Relaxed structures: Im-3m Li(110) on Cmcm YGe3(021)

16 cells of Li(110) on 3 of YGe3(021), with [1-13] along [1-12]; the film is strained by −0.3% and −1.1% in the plane and +0.6% along its normal. The learned potential PET-MAD placed the film on the substrate, for up to three pairs of terminations. DFT then relaxed up to 6 Å on each side of the interface, with the rest of the substrate held and the rest of the film rigid, and the same atoms of each slab alone.

The interface (Ge72Li80Y24), relaxed in r2SCAN+rVV10:
176
Lattice="-1.9991 11.2173 0 -11.9949 0 0 0 0 38.4" pbc="T T F"
Ge -9.998 4.107 6.875
Ge -5.999 4.107 6.875
Ge -2.001 4.107 6.875
Ge -11.993 8.98 7.068
Ge -7.994 8.98 7.068
Ge -3.996 8.98 7.068
Y -11.996 6.135 7.835
Y -7.998 6.135 7.835
Y -4 6.135 7.835
Ge -9.987 0.047 7.856
Ge -5.989 0.047 7.856
Ge -1.99 0.047 7.856
Y -11.992 2.26 8.322
Y -7.994 2.26 8.322
Y -3.995 2.26 8.322
Ge -9.997 8.152 8.635
Ge -5.999 8.152 8.635
Ge -2.001 8.152 8.635
Ge -9.996 4.437 9.309
Ge -5.997 4.437 9.309
Ge -1.999 4.437 9.309
Ge -9.986 10.519 9.36
Ge -5.988 10.519 9.36
Ge -1.99 10.519 9.36
Ge -11.989 7.506 10.504
Ge -7.991 7.506 10.504
Ge -3.993 7.506 10.504
Ge -9.995 2.282 10.585
Ge -5.996 2.282 10.585
Ge -1.998 2.282 10.585
Y -11.996 4.691 11.484
Y -7.998 4.691 11.484
Y -4 4.691 11.484
Ge -11.999 9.786 11.455
Ge -8 9.786 11.455
Ge -4.002 9.786 11.455
Y -11.995 0.703 12.093
Y -7.997 0.703 12.093
Y -3.998 0.703 12.093
Ge -9.996 6.786 12.268
Ge -5.997 6.786 12.268
Ge -1.999 6.786 12.268
Ge -9.996 3.105 12.98
Ge -5.997 3.105 12.98
Ge -1.999 3.105 12.98
Ge -9.996 9.101 13.123
Ge -5.997 9.101 13.123
Ge -1.999 9.101 13.123
Ge -11.995 6.155 14.106
Ge -7.997 6.155 14.106
Ge -3.998 6.155 14.106
Ge -9.996 0.934 14.249
Ge -5.997 0.934 14.249
Ge -1.999 0.934 14.249
Ge -11.995 8.471 14.961
Ge -7.997 8.471 14.961
Ge -3.998 8.471 14.961
Y -11.995 3.336 15.136
Y -7.997 3.336 15.136
Y -3.998 3.336 15.136
Y -9.996 10.561 15.717
Y -6.008 10.561 15.71
Y -1.992 10.559 15.707
Ge -10.002 5.477 15.822
Ge -6.006 5.464 15.801
Ge -2.014 5.465 15.792
Ge -10.003 1.774 16.648
Ge -5.997 1.777 16.646
Ge -1.998 1.771 16.64
Ge -10.001 7.744 16.746
Ge -6.022 7.734 16.677
Ge -1.968 7.729 16.679
Ge -3.988 4.727 17.783
Ge -3.995 10.79 17.827
Ge -11.951 4.701 17.898
Ge -7.992 4.713 17.899
Ge -11.979 10.818 17.876
Ge -8.016 10.819 17.883
Ge -11.989 7.044 18.734
Ge -4.001 7.056 18.687
Y -12.023 1.826 18.823
Y -3.977 1.807 18.808
Y -7.999 1.87 18.806
Ge -7.997 7.04 18.767
Y -6.019 9.175 19.202
Y -1.978 9.174 19.201
Y -9.996 9.192 19.341
Ge -5.92 4.006 19.425
Ge -2.068 4.004 19.39
Ge -10 3.989 19.629
Ge -10.033 0.045 20.308
Ge -5.982 0.062 20.322
Ge -3.997 11.133 20.265
Ge -5.832 6.378 20.445
Ge -2.152 6.386 20.431
Ge -9.959 6.428 20.524
Li -12.219 4.726 21.007
Li -7.744 4.621 21.197
Li -3.983 4.615 21.195
Li -2.033 2.284 21.536
Li -12.212 7.537 21.515
Li -3.968 8.077 21.507
Li -10.434 2.225 21.625
Li -5.628 2.317 21.596
Li -7.706 7.567 21.558
Li -8.046 1.03 21.795
Li -5.864 11.048 21.905
Li -2.139 11.064 21.906
Li -10.062 4.787 22.425
Li -11.537 10.048 22.406
Li -8.515 10.102 22.427
Li -9.953 7.517 22.814
Li -2.274 6.09 23.215
Li -5.633 6.227 23.334
Li -12.352 3.28 24.115
Li -6.535 3.404 24.261
Li -3.49 3.377 24.251
Li -1.584 8.847 24.34
Li -1.686 0.597 24.381
Li -4.669 9.034 24.375
Li -10.628 0.558 24.482
Li -4.723 0.657 24.494
Li -9.372 3.157 24.485
Li -7.632 0.598 24.591
Li -8.4 6.032 24.561
Li -11.626 6.13 24.577
Li -7.566 8.87 24.6
Li -10.54 9.094 24.765
Li -11.565 1.945 26.879
Li -8.566 1.945 26.879
Li -5.567 1.945 26.879
Li -2.569 1.945 26.879
Li -10.565 4.749 26.879
Li -7.567 4.749 26.879
Li -4.568 4.749 26.879
Li -1.569 4.749 26.879
Li -12.564 7.554 26.879
Li -9.566 7.554 26.879
Li -6.567 7.554 26.879
Li -3.568 7.554 26.879
Li -11.565 10.358 26.879
Li -8.566 10.358 26.879
Li -5.567 10.358 26.879
Li -2.569 10.358 26.879
Li -10.565 0.545 29.305
Li -7.567 0.545 29.305
Li -4.568 0.545 29.305
Li -1.569 0.545 29.305
Li -12.565 3.349 29.305
Li -9.566 3.349 29.305
Li -6.567 3.349 29.305
Li -3.568 3.349 29.305
Li -11.565 6.154 29.305
Li -8.566 6.154 29.305
Li -5.568 6.154 29.305
Li -2.569 6.154 29.305
Li -13.564 8.958 29.305
Li -10.565 8.958 29.305
Li -7.567 8.958 29.305
Li -4.568 8.958 29.305
Li -11.562 1.954 31.678
Li -8.563 1.954 31.678
Li -5.564 1.954 31.678
Li -2.566 1.954 31.678
Li -10.562 4.758 31.678
Li -7.563 4.758 31.678
Li -4.565 4.758 31.678
Li -1.566 4.758 31.678
Li -12.561 7.562 31.678
Li -9.563 7.562 31.678
Li -6.564 7.562 31.678
Li -3.565 7.562 31.678
Li -11.562 10.367 31.678
Li -8.563 10.367 31.678
Li -5.564 10.367 31.678
Li -2.566 10.367 31.678

The strained slab of Im-3m Li(110) alone (Li80), relaxed in r2SCAN+rVV10:
80
Lattice="-1.9991 11.2173 0 -11.9949 0 0 0 0 23.04" pbc="T T F"
Li -11.558 1.963 6.725
Li -8.56 1.963 6.725
Li -5.561 1.963 6.725
Li -2.562 1.963 6.725
Li -10.559 4.767 6.725
Li -7.56 4.767 6.725
Li -4.561 4.767 6.725
Li -1.563 4.767 6.725
Li -12.558 7.571 6.725
Li -9.559 7.571 6.725
Li -6.561 7.571 6.725
Li -3.562 7.571 6.725
Li -11.558 10.376 6.725
Li -8.56 10.376 6.725
Li -5.561 10.376 6.725
Li -2.562 10.376 6.725
Li -10.56 0.555 9.095
Li -7.562 0.555 9.095
Li -4.563 0.555 9.095
Li -1.564 0.555 9.095
Li -12.559 3.36 9.095
Li -9.561 3.36 9.095
Li -6.562 3.36 9.095
Li -3.563 3.36 9.095
Li -11.56 6.164 9.095
Li -8.561 6.164 9.095
Li -5.562 6.164 9.095
Li -2.564 6.164 9.095
Li -13.559 8.968 9.095
Li -10.56 8.968 9.095
Li -7.562 8.968 9.095
Li -4.563 8.968 9.095
Li -11.561 1.954 11.517
Li -8.562 1.954 11.517
Li -5.563 1.954 11.517
Li -2.565 1.954 11.517
Li -10.561 4.758 11.517
Li -7.563 4.758 11.517
Li -4.564 4.758 11.517
Li -1.565 4.758 11.517
Li -12.56 7.562 11.517
Li -9.562 7.562 11.517
Li -6.563 7.562 11.517
Li -3.564 7.562 11.517
Li -11.561 10.367 11.517
Li -8.562 10.367 11.517
Li -5.564 10.367 11.517
Li -2.565 10.367 11.517
Li -10.562 0.554 13.943
Li -7.563 0.554 13.943
Li -4.564 0.554 13.943
Li -1.565 0.554 13.943
Li -12.561 3.358 13.943
Li -9.562 3.358 13.943
Li -6.563 3.358 13.943
Li -3.565 3.358 13.943
Li -11.561 6.162 13.943
Li -8.562 6.162 13.943
Li -5.564 6.162 13.943
Li -2.565 6.162 13.943
Li -13.56 8.967 13.943
Li -10.562 8.967 13.943
Li -7.563 8.967 13.943
Li -4.564 8.967 13.943
Li -11.558 1.962 16.315
Li -8.559 1.962 16.315
Li -5.56 1.962 16.315
Li -2.562 1.962 16.315
Li -10.558 4.766 16.315
Li -7.559 4.766 16.315
Li -4.561 4.766 16.315
Li -1.562 4.766 16.315
Li -12.557 7.571 16.315
Li -9.559 7.571 16.315
Li -6.56 7.571 16.315
Li -3.561 7.571 16.315
Li -11.558 10.375 16.315
Li -8.559 10.375 16.315
Li -5.56 10.375 16.315
Li -2.562 10.375 16.315
